Relaxed point defects in ZnY2O4 (Fd-3m)

Each is one defect in a periodic cell, named by the atoms that it adds and removes. Nearby atoms may have rearranged, and its site needn't be the most stable one. Unless it was free, the lattice is the bulk crystal's, which may come from another functional.

One O vacancy (O47Y24Zn12, charge +1, atomic moments summing to 0.5 μB), loosely relaxed in r2SCAN:
83
Lattice="-9.2642 -4.6321 4.6321 -4.6321 4.6321 9.2642 -4.6321 9.2642 -4.6321" pbc="T T T"
Y -4.645 6.924 -2.304
O -6.914 6.987 -2.246
O -11.582 4.563 -0.088
O -6.895 9.228 -0.055
Y -2.363 2.327 -0.019
Y -9.305 4.674 0.009
O -7.024 4.693 0.046
Y -6.932 6.958 0.011
O -4.675 7.02 -0.045
O -4.607 2.267 0.058
O -9.231 6.925 0.108
Zn -13.079 5.454 0.82
Zn -8.102 1.152 1.152
Zn -8.094 10.433 1.151
O -4.614 0.038 2.263
Y -2.367 -0.021 2.315
O -11.635 2.293 2.263
Y -4.629 2.308 2.33
O -2.367 2.255 2.261
O -13.986 4.563 2.316
Y -6.959 4.607 2.296
O -9.244 4.733 2.276
O -6.969 6.907 2.287
Y -11.54 0.044 2.358
O -9.285 -0.05 2.392
O -6.908 2.358 2.363
O -4.699 4.578 2.352
Y -9.147 6.993 2.364
O -9.274 9.243 2.401
Zn -5.803 -1.17 3.485
Zn -10.425 3.482 3.475
Zn -5.758 8.122 3.48
O -9.351 -2.323 4.546
O -11.505 -0.05 4.612
Y -6.97 2.311 4.612
O -4.693 2.363 4.588
O -6.914 4.573 4.572
Y -4.65 4.633 4.616
Y -13.89 4.675 4.593
O -9.287 7.006 4.611
O -11.497 9.243 4.625
Y -9.222 -0.063 4.676
O -9.222 2.228 4.676
O -11.623 4.734 4.654
O -13.791 6.925 4.668
Y -9.22 9.262 4.678
O -6.966 9.311 4.706
O -9.208 11.543 4.691
O -6.972 0.024 4.752
Y -11.534 6.993 4.751
Zn -12.745 1.152 5.795
Zn -8.095 5.786 5.804
Zn -12.747 10.433 5.805
O -9.146 0.023 6.926
Y -9.287 2.31 6.929
O -6.994 2.311 6.904
Y -11.602 4.606 6.94
O -13.852 4.693 6.873
O -4.589 4.684 6.899
O -11.611 6.907 6.929
O -9.192 9.311 6.931
Y -6.884 0.143 7.014
O -11.535 2.357 6.99
O -9.326 4.572 6.985
O -16.145 6.987 6.984
Y -13.888 6.959 6.966
O -6.909 7.018 6.989
O -13.954 9.228 7.003
Zn -10.414 -1.169 8.095
Zn -5.795 3.489 8.103
Zn -10.418 8.122 8.14
O -9.31 2.363 9.205
O -11.546 4.578 9.199
Y -9.281 4.633 9.248
O -13.943 7.02 9.223
O -11.635 0.038 9.284
O -13.84 2.267 9.291
Y -11.568 2.308 9.269
O -6.999 4.685 9.31
Y -16.201 6.924 9.253
Y -11.583 -0.021 11.532
Y -13.917 2.326 11.535
O -11.637 2.255 11.531

One Y vacancy (O48Y23Zn12, charge -3), loosely relaxed in r2SCAN:
83
Lattice="-9.2642 -4.6321 4.6321 -4.6321 4.6321 9.2642 -4.6321 9.2642 -4.6321" pbc="T T T"
Y -4.758 6.77 -2.509
O -6.978 7.015 -2.262
Y -6.916 9.278 -2.328
O -4.687 6.998 -0.113
O -6.834 9.214 -0.091
Y -2.317 2.341 0.002
O -11.579 4.574 -0.047
Y -6.947 6.945 -0.001
O -4.585 2.246 0.077
Y -9.369 4.632 0.105
O -7.06 4.678 0.085
O -9.209 6.899 0.107
Zn -8.221 1.152 1.136
Zn -8.072 10.401 1.094
Zn -12.675 5.801 1.212
O -9.263 9.263 2.131
O -11.71 2.199 2.18
O -4.58 0.048 2.299
Y -4.63 2.315 2.312
O -2.352 2.282 2.274
O -13.94 4.574 2.31
Y -6.979 4.62 2.321
O -4.684 4.58 2.329
O -9.218 4.688 2.317
O -6.914 6.882 2.259
O -9.344 -0.059 2.368
O -6.908 2.35 2.354
O -11.445 7.06 2.446
Y -9.133 7.128 2.5
Y -11.412 9.366 2.483
Zn -10.478 3.457 3.413
Zn -5.727 8.128 3.439
Zn -5.771 -1.152 3.589
O -11.526 -0.06 4.55
O -4.673 2.383 4.549
Y -13.788 4.631 4.521
O -9.308 -2.27 4.582
Y -9.265 -0.003 4.629
Y -6.94 2.289 4.625
O -6.853 4.548 4.578
Y -4.603 4.632 4.602
O -9.246 6.783 4.645
O -11.763 9.262 4.632
O -6.763 9.263 4.633
O -9.278 11.743 4.611
O -7.002 0.058 4.713
O -9.215 2.266 4.678
O -11.576 4.687 4.676
O -13.785 6.898 4.684
Y -11.391 7.126 4.758
Zn -12.761 1.151 5.672
Zn -8.096 5.727 5.794
Zn -12.793 10.402 5.826
O -13.807 4.679 6.832
Y -7.112 9.154 6.786
O -9.18 0.06 6.892
O -7.016 2.335 6.878
Y -11.569 4.616 6.917
O -4.581 4.714 6.852
Y -13.893 6.949 6.944
O -16.154 7.013 6.912
O -11.541 2.348 6.982
Y -9.271 2.292 6.954
O -9.311 4.55 7.037
O -11.634 6.879 6.977
O -6.88 6.924 7.014
Y -16.22 9.274 6.979
O -13.983 9.216 7.06
O -9.264 9.264 7.13
Zn -10.305 -1.15 8.124
Zn -5.793 3.536 8.091
Zn -10.456 8.126 8.164
Y -16.398 6.767 9.13
O -9.34 2.383 9.219
O -11.565 4.584 9.212
O -14.006 6.997 9.205
O -11.592 0.051 9.314
O -13.812 2.248 9.305
Y -11.574 2.318 9.259
Y -9.29 4.629 9.286
O -7.039 4.713 9.31
O -11.62 2.28 11.537
Y -13.893 2.343 11.572

One Y vacancy (O48Y23Zn12, charge -2, atomic moments summing to 0.9 μB), loosely relaxed in r2SCAN:
83
Lattice="-9.2642 -4.6321 4.6321 -4.6321 4.6321 9.2642 -4.6321 9.2642 -4.6321" pbc="T T T"
Y -4.765 6.752 -2.475
O -6.979 7.009 -2.261
Y -6.918 9.27 -2.326
O -4.684 6.992 -0.124
O -6.83 9.221 -0.087
Y -2.311 2.341 0.007
O -11.595 4.547 -0.042
Y -6.947 6.946 -0.002
O -4.58 2.245 0.078
Y -9.374 4.632 0.11
O -7.063 4.672 0.082
O -9.21 6.903 0.118
Zn -8.209 1.148 1.135
Zn -8.069 10.422 1.082
Zn -12.691 5.791 1.2
O -9.257 9.286 2.147
O -11.732 2.179 2.159
O -4.577 0.048 2.297
Y -4.631 2.315 2.313
O -2.351 2.275 2.274
O -13.935 4.548 2.298
Y -6.976 4.625 2.321
O -4.685 4.583 2.329
O -9.222 4.715 2.33
O -6.911 6.885 2.257
O -9.348 -0.056 2.364
O -6.911 2.356 2.353
O -11.423 7.084 2.468
Y -9.124 7.142 2.468
Y -11.432 9.389 2.461
Zn -10.465 3.471 3.426
Zn -5.714 8.104 3.436
Zn -5.769 -1.149 3.576
O -11.529 -0.057 4.545
O -4.681 2.384 4.548
Y -13.783 4.632 4.518
O -9.299 -2.272 4.592
Y -9.263 -0.001 4.63
Y -6.949 2.289 4.62
O -6.86 4.552 4.585
Y -4.603 4.631 4.601
O -6.78 9.24 4.622
O -11.744 9.285 4.638
O -9.31 11.725 4.58
O -6.998 0.055 4.715
O -9.225 2.27 4.667
O -11.562 4.714 4.67
O -9.213 6.802 4.677
O -13.774 6.903 4.682
Y -11.423 7.14 4.766
Zn -12.759 1.149 5.684
Zn -8.055 5.706 5.836
Zn -12.808 10.421 5.825
O -13.811 4.673 6.83
Y -7.096 9.139 6.799
O -9.178 0.055 6.896
Y -9.272 2.289 6.943
O -7.019 2.351 6.873
Y -11.572 4.625 6.918
O -4.585 4.71 6.858
Y -13.894 6.948 6.945
O -16.154 7.009 6.911
O -11.539 2.355 6.982
O -9.307 4.553 7.032
O -11.636 6.884 6.98
O -6.874 6.913 7.018
Y -16.218 9.27 6.975
O -13.979 9.222 7.063
O -9.27 9.242 7.112
Zn -10.318 -1.15 8.126
Zn -5.835 3.558 8.053
Zn -10.457 8.105 8.177
Y -16.366 6.751 9.126
O -9.342 2.384 9.212
O -11.562 4.582 9.208
O -14.016 6.992 9.208
O -11.595 0.048 9.316
O -13.813 2.245 9.312
Y -11.577 2.315 9.262
Y -9.289 4.631 9.288
O -7.032 4.71 9.306
O -11.619 2.275 11.542
Y -13.886 2.342 11.58

One interstitial O atom (O49Y24Zn12, charge -2), loosely relaxed in r2SCAN:
85
Lattice="-9.2642 -4.6321 4.6321 -4.6321 4.6321 9.2642 -4.6321 9.2642 -4.6321" pbc="T T T"
Y -4.655 6.958 -2.317
Y -6.915 9.287 -2.303
O -6.922 6.998 -2.227
Y -2.295 2.17 -0.169
O -11.607 4.561 -0.154
Y -9.384 4.732 -0.088
O -4.656 7.023 -0.072
O -4.574 2.253 -0.036
O -7.075 4.652 -0.007
O -6.827 9.164 -0.05
Y -6.904 6.919 0.08
O -9.152 6.915 0.186
Zn -8.116 1.133 1.148
Zn -12.726 5.809 1.119
Zn -8.023 10.337 1.201
Y -11.315 9.244 2.149
O -6.814 2.263 2.25
O -2.239 2.278 2.17
Y -4.425 2.588 2.218
Y -7.037 4.432 2.224
O -9.267 4.536 2.2
O -4.765 4.789 2.223
Y -11.555 -0.002 2.335
O -4.496 0.203 2.333
O -11.655 2.256 2.263
O -13.912 4.586 2.35
O -6.965 6.807 2.325
O -11.502 6.939 2.335
O -9.338 0.026 2.386
Y -9.194 6.766 2.549
O -9.251 8.861 2.769
Zn -10.382 3.404 3.498
Zn -5.814 8.15 3.475
Zn -5.365 -0.721 3.943
O -4.731 2.878 4.259
Y -6.742 2.113 4.538
O -7.078 4.562 4.511
O -9.341 -2.303 4.573
O -11.617 -0.136 4.579
O -7.28 -0.126 4.556
Y -13.854 4.621 4.624
O -11.607 4.705 4.642
Y -4.921 4.917 4.588
Y -11.692 7.024 4.568
O -11.567 9.244 4.593
O -9.179 2.258 4.693
O -13.896 6.889 4.694
O -7.017 9.317 4.72
O -9.239 11.5 4.695
Y -9.389 0.014 4.777
O -9.402 6.893 4.774
Y -9.33 9.181 4.814
O -5.128 0.68 5.27
Zn -12.725 1.212 5.739
Zn -8.126 5.733 5.824
Zn -12.766 10.425 5.773
O -6.906 2.273 6.868
O -11.443 2.38 6.869
Y -11.493 4.647 6.889
O -13.811 4.669 6.88
O -4.665 4.724 6.855
O -11.651 6.911 6.872
O -6.827 6.984 6.906
O -14.008 9.179 6.944
O -9.131 0.072 6.97
Y -9.083 2.36 6.964
O -16.182 6.864 6.968
Y -13.877 6.916 6.992
O -9.214 9.326 7.043
O -9.273 4.592 7.093
Zn -10.392 -1.117 8.066
Zn -5.778 3.465 8.071
Zn -10.436 8.091 8.114
Y -11.582 2.231 9.119
O -11.695 0.016 9.161
O -9.313 2.378 9.225
O -11.563 4.565 9.17
O -13.984 7.023 9.208
O -13.833 2.474 9.289
O -7.031 4.603 9.324
Y -16.25 6.93 9.259
Y -9.367 4.626 9.41
O -11.674 2.035 11.285
Y -11.689 -0.128 11.389
Y -13.718 2.448 11.616

One interstitial O atom (O49Y24Zn12, charge -1, atomic moments summing to 0.9 μB), loosely relaxed in r2SCAN:
85
Lattice="-9.2642 -4.6321 4.6321 -4.6321 4.6321 9.2642 -4.6321 9.2642 -4.6321" pbc="T T T"
Y -4.665 6.949 -2.339
Y -6.912 9.295 -2.284
O -6.921 7 -2.232
Y -2.299 2.185 -0.128
O -11.602 4.578 -0.145
Y -9.385 4.782 -0.138
O -4.639 7.001 -0.08
O -4.58 2.242 -0.041
O -7.078 4.653 -0.024
O -6.804 9.137 -0.024
Y -6.872 6.898 0.076
O -9.15 6.984 0.157
Zn -12.726 5.81 1.124
Zn -8.12 1.125 1.154
Zn -7.864 10.143 1.402
O -2.294 2.279 2.187
Y -4.509 2.525 2.192
Y -7.075 4.451 2.205
O -9.295 4.58 2.181
O -4.779 4.734 2.231
Y -11.409 9.285 2.24
Y -11.567 -0.01 2.343
O -4.505 0.189 2.318
O -11.652 2.252 2.293
O -6.862 2.273 2.28
O -6.985 6.815 2.316
O -9.331 -0.017 2.398
O -13.913 4.582 2.351
O -11.513 6.984 2.351
Y -9.232 6.794 2.482
O -9.225 8.965 2.604
Zn -10.409 3.416 3.5
Zn -5.803 8.144 3.473
Zn -5.331 -0.636 3.952
O -4.784 2.791 4.284
O -7.069 4.57 4.502
Y -4.876 4.889 4.533
O -9.331 -2.304 4.57
O -11.587 -0.133 4.587
Y -6.858 2.219 4.571
Y -13.824 4.61 4.617
Y -11.671 7.013 4.598
O -11.533 9.244 4.572
O -7.182 -0.06 4.653
Y -9.346 -0.017 4.734
O -9.2 2.248 4.685
O -11.585 4.706 4.662
O -13.886 6.882 4.697
O -9.38 6.94 4.699
Y -9.274 9.199 4.741
O -6.998 9.324 4.712
O -9.212 11.498 4.679
O -4.961 0.923 5.211
Zn -12.718 1.184 5.744
Zn -8.138 5.755 5.812
Zn -12.758 10.423 5.777
O -4.692 4.682 6.824
O -6.963 2.277 6.88
O -11.479 2.366 6.899
Y -11.517 4.636 6.923
O -13.817 4.666 6.884
O -11.632 6.902 6.88
O -6.866 6.975 6.926
O -14.011 9.183 6.916
O -9.14 0.056 6.952
Y -9.171 2.333 6.953
O -16.136 6.848 7.039
Y -13.868 6.921 7.002
O -9.219 9.315 6.974
O -9.285 4.578 7.069
Zn -10.417 -1.136 8.069
Zn -5.781 3.458 8.073
Zn -10.432 8.084 8.089
O -11.726 0.002 9.158
Y -11.576 2.241 9.174
O -9.311 2.358 9.219
O -11.547 4.558 9.195
O -13.951 7.056 9.222
O -13.853 2.435 9.283
O -7.017 4.607 9.337
Y -16.197 6.965 9.314
Y -9.324 4.6 9.369
O -11.719 1.992 11.306
Y -11.719 -0.17 11.393
Y -13.774 2.381 11.593

One interstitial Y atom (O48Y25Zn12, charge +3), loosely relaxed in r2SCAN:
85
Lattice="-9.2642 -4.6321 4.6321 -4.6321 4.6321 9.2642 -4.6321 9.2642 -4.6321" pbc="T T T"
Y -4.61 6.968 -2.309
O -6.883 7.028 -2.223
O -11.559 4.66 -0.086
Y -9.331 4.846 -0.075
O -4.628 7.092 -0.057
O -4.601 2.274 -0.01
Y -2.342 2.353 0.006
O -7.042 4.715 0.012
Y -6.808 6.906 0.037
O -9.173 7.17 0.107
O -6.873 9.207 0.136
Y -9.061 9.619 0.296
Zn -8.162 1.186 1.126
Zn -12.764 5.846 1.14
Y -2.282 -0.015 2.214
Y -4.719 2.406 2.189
O -9.295 4.677 2.212
O -9.336 -0.099 2.329
O -11.622 2.249 2.295
O -2.441 2.245 2.267
O -6.985 2.356 2.345
O -13.96 4.617 2.299
Y -7.06 4.563 2.251
O -4.762 4.635 2.296
O -7.061 6.908 2.311
Zn -6.582 9.668 2.275
Y -9.351 6.869 2.415
O -11.589 6.981 2.409
O -9.471 9.132 2.388
O -4.589 0.079 2.499
Zn -6.027 -1.237 3.266
Zn -10.473 3.483 3.479
Zn -6.158 7.574 3.904
O -4.898 2.416 4.422
O -7 9.311 4.44
O -11.535 -0.042 4.508
O -6.978 4.669 4.542
Y -13.816 4.779 4.506
O -9.336 -2.23 4.595
Y -9.296 0.031 4.571
Y -7.122 2.447 4.636
Y -4.682 4.61 4.575
O -9.278 7.065 4.623
O -11.564 9.258 4.619
Y -9.334 9.383 4.612
O -6.844 0.094 4.703
O -9.319 2.279 4.684
O -11.606 4.723 4.687
O -13.806 7.013 4.67
Y -11.518 6.976 4.705
O -9.178 11.588 4.683
Zn -12.762 1.204 5.77
Zn -12.759 10.513 5.789
Zn -8.19 5.787 5.852
O -9.333 0.058 6.847
O -13.883 4.904 6.764
O -7.082 2.243 6.889
O -4.639 4.601 6.86
O -11.535 6.915 6.932
Y -6.963 9.243 6.905
O -9.21 9.352 6.867
Y -7.151 -0.04 7.035
Y -9.368 2.313 6.955
O -11.62 2.375 7.008
Y -11.676 4.621 6.966
O -9.381 4.58 7.02
O -6.935 6.995 6.971
Y -13.72 7.174 6.978
O -13.991 9.378 6.969
O -15.99 6.976 7.121
Zn -10.466 -1.168 8.1
Zn -5.818 3.427 8.075
Zn -10.382 8.136 8.073
O -9.37 2.402 9.232
O -11.569 4.571 9.237
Y -9.315 4.647 9.23
O -13.902 7.151 9.227
O -11.696 0.022 9.275
Y -11.634 2.297 9.261
O -7.045 4.688 9.302
O -13.899 2.203 9.378
Y -16.13 7.077 9.364
Y -11.657 -0.117 11.509
O -11.704 2.183 11.509
Y -13.949 2.217 11.635

One interstitial Zn atom (O48Y24Zn13, charge +2), loosely relaxed in r2SCAN:
85
Lattice="-9.2642 -4.6321 4.6321 -4.6321 4.6321 9.2642 -4.6321 9.2642 -4.6321" pbc="T T T"
Y -4.653 6.966 -2.376
O -6.919 7.043 -2.279
Y -6.895 9.34 -2.287
O -4.653 6.984 -0.092
O -4.59 2.239 0.002
Y -2.314 2.33 0.008
O -11.503 4.598 -0.05
Y -9.228 4.6 0
O -6.968 4.675 0.045
O -9.187 6.926 -0.019
Y -6.877 6.899 -0.028
O -6.875 9.194 -0.004
Zn -12.724 5.81 1.134
Zn -8.1 1.161 1.176
Zn -7.531 10.091 1.584
O -9.281 9.255 2.125
Y -4.737 2.384 2.209
O -7.031 6.971 2.233
Y -11.575 0.017 2.338
O -11.64 2.283 2.292
O -2.436 2.291 2.272
O -4.696 4.601 2.345
O -9.223 4.71 2.255
Y -6.948 4.718 2.329
Y -9.323 6.927 2.278
O -9.304 -0.072 2.366
O -6.979 2.431 2.36
O -13.929 4.603 2.367
O -11.546 7.062 2.36
O -4.606 0.014 2.474
Zn -5.513 -1.684 3.031
Zn -10.46 3.477 3.485
Zn -5.763 8.081 3.501
O -4.877 2.337 4.459
O -9.318 7.028 4.524
O -9.305 -2.274 4.57
O -11.507 -0.052 4.583
Y -9.222 -0.026 4.621
Y -7.148 2.503 4.639
Y -13.813 4.6 4.63
Y -4.637 4.571 4.625
O -6.929 4.697 4.589
Y -11.571 6.955 4.626
O -11.501 9.237 4.622
Y -9.228 9.264 4.618
O -9.182 11.522 4.64
Zn -5.009 0.372 4.661
O -9.329 2.266 4.696
O -11.595 4.7 4.703
O -13.845 6.886 4.687
O -6.988 9.327 4.652
O -6.985 0.228 4.802
Zn -12.717 1.159 5.757
Zn -8.123 5.846 5.81
Zn -12.718 10.427 5.787
O -9.206 9.327 6.84
O -9.241 0.047 6.912
O -7.07 2.332 6.929
O -4.602 4.643 6.886
O -13.868 4.705 6.902
O -11.588 6.923 6.894
Y -16.248 9.2 6.945
Y -7.039 0.08 7.047
Y -9.354 2.297 6.955
O -11.586 2.387 6.983
O -9.32 4.577 7.034
Y -11.578 4.671 6.991
Y -13.822 6.99 6.95
O -6.922 7.011 7.004
O -13.954 9.263 6.999
O -16.072 6.973 7.076
Zn -10.448 -1.184 8.116
Zn -5.811 3.469 8.11
Zn -10.394 8.107 8.073
Y -11.644 2.282 9.216
O -13.908 7.006 9.217
O -11.655 0 9.308
O -13.878 2.222 9.303
O -9.353 2.355 9.258
O -11.51 4.562 9.251
Y -9.234 4.595 9.26
Y -16.153 6.97 9.339
O -6.998 4.691 9.366
O -11.662 2.177 11.468
Y -13.943 2.281 11.561

O in place of one Y atom (O49Y23Zn12, charge +1, atomic moments summing to 1.7 μB), loosely relaxed in r2SCAN:
84
Lattice="-9.2642 -4.6321 4.6321 -4.6321 4.6321 9.2642 -4.6321 9.2642 -4.6321" pbc="T T T"
Y -5.188 6.485 -2.763
O -7.224 7.108 -2.189
O -4.736 6.823 -0.313
O -11.739 4.298 -0.202
Y -2.45 2.457 -0.106
O -6.75 9.188 -0.118
O -4.692 2.256 0.038
Y -6.972 6.922 -0.015
O -7.196 4.625 0.135
Y -9.54 4.527 0.231
O -9.285 6.877 0.165
Zn -13.263 5.165 0.617
Zn -7.939 10.45 0.896
Zn -8.059 1.115 1.198
O -12.329 1.876 1.598
O -14.065 4.305 2.145
Y -11.298 0.183 2.181
O -2.386 2.332 2.188
O -4.609 0.102 2.272
Y -2.336 0.078 2.312
O -6.915 2.438 2.333
Y -4.648 2.375 2.279
O -4.712 4.634 2.325
O -6.918 6.965 2.267
Y -9.171 7.357 2.322
Y -6.978 4.721 2.39
O -9.234 4.941 2.448
O -9.147 -0.037 2.462
O -8.806 9.591 2.524
O -11.104 7.879 2.9
Y -10.869 10.034 3.174
Zn -5.513 7.983 3.251
Zn -5.78 -1.149 3.472
Zn -9.934 3.891 3.945
Y -7.65 11.209 4.057
O -11.457 0.028 4.444
Y -13.666 4.48 4.353
O -9.767 11.652 4.352
O -9.381 -2.412 4.539
O -4.652 2.353 4.521
O -6.911 0.012 4.626
Y -6.911 2.173 4.591
O -6.897 4.569 4.625
Y -4.606 4.598 4.613
O -11.457 4.931 4.635
O -9.175 2.254 4.692
O -13.838 6.835 4.666
Y -11.732 7.363 4.832
Y -9.057 -0.235 4.863
O -9.151 7.134 5.034
O -11.447 9.541 5.25
O -8.888 8.429 5.449
Zn -12.738 1.165 5.635
Zn -13.025 10.468 6.037
Zn -7.813 5.587 6.062
O -13.704 4.534 6.644
O -16.133 7.058 6.695
O -7.055 2.515 6.807
O -9.137 8.655 6.778
Y -9.27 2.212 6.949
O -11.534 2.39 6.888
Y -11.478 4.661 6.861
O -4.57 4.747 6.852
O -6.814 7.082 6.922
O -9.238 0.041 7.015
O -9.24 4.566 7.008
O -11.756 6.87 7.049
Y -14.018 6.703 7.057
O -13.98 9.095 7.197
Zn -5.991 3.846 7.929
Zn -10.406 -1.175 8.099
Zn -10.902 7.774 8.533
Y -11.611 2.309 9.145
O -15.552 4.783 9.057
O -11.629 0.06 9.248
O -9.345 2.343 9.229
O -11.547 4.584 9.151
O -13.814 2.221 9.275
Y -9.306 4.578 9.317
O -7.079 4.831 9.26
O -14.02 6.839 9.325
Y -11.486 0.013 11.481
O -11.567 2.269 11.46
Y -13.812 2.364 11.535

O in place of one Y atom (O49Y23Zn12, charge -1, atomic moments summing to 1.7 μB), loosely relaxed in r2SCAN:
84
Lattice="-9.2642 -4.6321 4.6321 -4.6321 4.6321 9.2642 -4.6321 9.2642 -4.6321" pbc="T T T"
Y -4.836 6.706 -2.491
O -7.048 7.036 -2.237
O -4.711 6.999 -0.169
O -11.73 4.4 -0.148
O -9.268 6.897 -0.088
O -6.791 9.255 -0.098
Y -2.353 2.344 0.022
Y -7.078 6.981 0.03
O -4.613 2.226 0.056
O -7.2 4.694 0.114
Y -9.555 4.714 0.256
Zn -13.256 5.254 0.676
Zn -7.978 10.559 0.939
Zn -8.296 1.181 1.137
O -12.003 1.805 1.824
Y -11.263 9.253 2.192
O -9.104 9.626 2.194
O -9.439 -0.088 2.303
Y -2.353 0.016 2.325
O -4.609 0.057 2.266
Y -4.691 2.322 2.264
O -2.362 2.278 2.286
O -14.006 4.457 2.272
O -4.708 4.581 2.272
Y -7.031 4.651 2.314
O -6.793 6.895 2.258
O -6.948 2.352 2.351
O -9.205 4.583 2.4
O -10.666 7.358 2.816
Y -8.504 7.819 3.232
Zn -5.796 -1.187 3.485
Zn -10.06 3.776 3.875
O -6.938 9.021 4.4
O -9.349 -2.324 4.548
O -11.583 -0.072 4.47
O -4.687 2.409 4.486
Y -13.762 4.637 4.493
Y -4.592 4.637 4.528
O -9.359 11.913 4.549
Y -9.332 0.023 4.558
O -7.024 0.031 4.628
Y -6.94 2.295 4.615
O -6.86 4.528 4.591
O -13.62 6.927 4.646
O -11.504 4.77 4.72
O -9.201 2.248 4.765
Y -11.212 7.039 4.821
O -11.692 9.456 4.751
O -10.327 9.602 4.903
O -9.051 6.893 5.105
Zn -12.825 1.122 5.609
Zn -7.976 5.549 5.976
Zn -13.071 10.647 6.137
Y -7.255 8.944 6.641
O -13.758 4.692 6.79
O -4.583 4.687 6.803
O -16.048 7.02 6.779
O -9.075 -0.067 6.86
O -7 2.275 6.871
O -11.508 2.325 6.987
Y -11.544 4.581 6.958
O -11.6 6.855 7.05
Y -13.803 7.007 6.953
Y -9.221 2.138 7.057
O -9.283 4.417 7.05
O -6.821 6.794 7.074
O -14.002 9.236 7.107
O -9.417 9.163 7.229
Zn -5.917 3.56 7.934
Zn -14.731 3.445 7.982
Zn -10.272 -1.223 8.094
Zn -10.605 8.053 8.31
Y -16.429 6.616 8.965
O -11.58 0.04 9.247
O -11.575 4.569 9.216
O -14.113 6.97 9.19
O -13.804 2.248 9.283
Y -11.588 2.315 9.254
O -9.347 2.356 9.292
Y -9.29 4.627 9.278
O -7.035 4.71 9.314
Y -11.579 -0.042 11.509
O -11.626 2.239 11.506
Y -13.881 2.316 11.554

O in place of one Y atom (O49Y23Zn12, charge -3), loosely relaxed in r2SCAN:
84
Lattice="-9.2642 -4.6321 4.6321 -4.6321 4.6321 9.2642 -4.6321 9.2642 -4.6321" pbc="T T T"
Y -4.741 6.771 -2.507
O -6.977 7.013 -2.262
Y -6.886 9.285 -2.331
O -4.676 6.996 -0.103
O -6.803 9.208 -0.105
Y -2.317 2.348 0.007
O -11.576 4.575 -0.044
Y -6.936 6.944 0.009
O -4.583 2.243 0.084
Y -9.377 4.634 0.131
O -7.06 4.676 0.097
O -9.19 6.888 0.105
Zn -8.221 1.15 1.134
Zn -8.032 10.418 1.056
Zn -12.663 5.792 1.215
O -9.229 9.25 2.001
O -11.702 2.179 2.168
O -4.559 0.041 2.307
Y -4.632 2.31 2.315
O -2.35 2.278 2.277
O -13.921 4.571 2.322
Y -6.97 4.613 2.334
O -4.671 4.577 2.32
O -9.203 4.672 2.329
O -6.893 6.877 2.262
O -9.34 -0.062 2.36
O -6.903 2.345 2.366
O -11.436 7.026 2.422
Y -11.391 9.326 2.415
Y -9.086 7.167 2.542
Zn -10.434 3.465 3.439
Zn -5.708 8.135 3.449
Zn -5.734 -1.142 3.618
O -4.654 2.396 4.539
Y -13.779 4.622 4.537
O -10.612 9.149 4.503
O -9.311 -2.264 4.578
O -11.515 -0.055 4.558
Y -9.262 0.005 4.619
Y -6.918 2.298 4.64
O -6.824 4.533 4.589
Y -4.583 4.636 4.589
O -9.207 6.656 4.637
O -12.119 9.248 4.639
O -6.785 9.25 4.623
O -9.235 11.808 4.626
O -6.989 0.054 4.698
O -9.193 2.267 4.704
O -11.556 4.668 4.677
O -13.787 6.882 4.676
Y -11.357 7.053 4.732
Zn -12.767 1.136 5.661
Zn -8.062 5.68 5.822
Zn -12.936 10.554 5.98
O -13.792 4.689 6.845
O -4.579 4.713 6.842
Y -7.108 9.143 6.781
O -9.183 0.033 6.878
O -6.998 2.308 6.896
Y -11.554 4.613 6.921
O -16.128 7.015 6.899
Y -13.864 6.967 6.934
Y -9.251 2.256 6.985
O -11.517 2.355 7.006
O -11.606 6.886 6.963
O -6.871 6.911 7.024
Y -16.229 9.268 6.99
O -9.297 4.517 7.057
O -13.988 9.238 7.08
O -9.231 9.279 7.201
Zn -10.301 -1.159 8.125
Zn -5.783 3.534 8.094
Zn -10.448 8.125 8.171
Y -16.378 6.761 9.119
O -11.554 4.591 9.214
O -13.991 6.995 9.199
O -11.578 0.058 9.32
O -13.814 2.254 9.306
Y -11.588 2.329 9.277
O -9.348 2.391 9.259
Y -9.278 4.64 9.293
O -7.03 4.716 9.312
O -11.617 2.271 11.544
Y -13.888 2.333 11.578
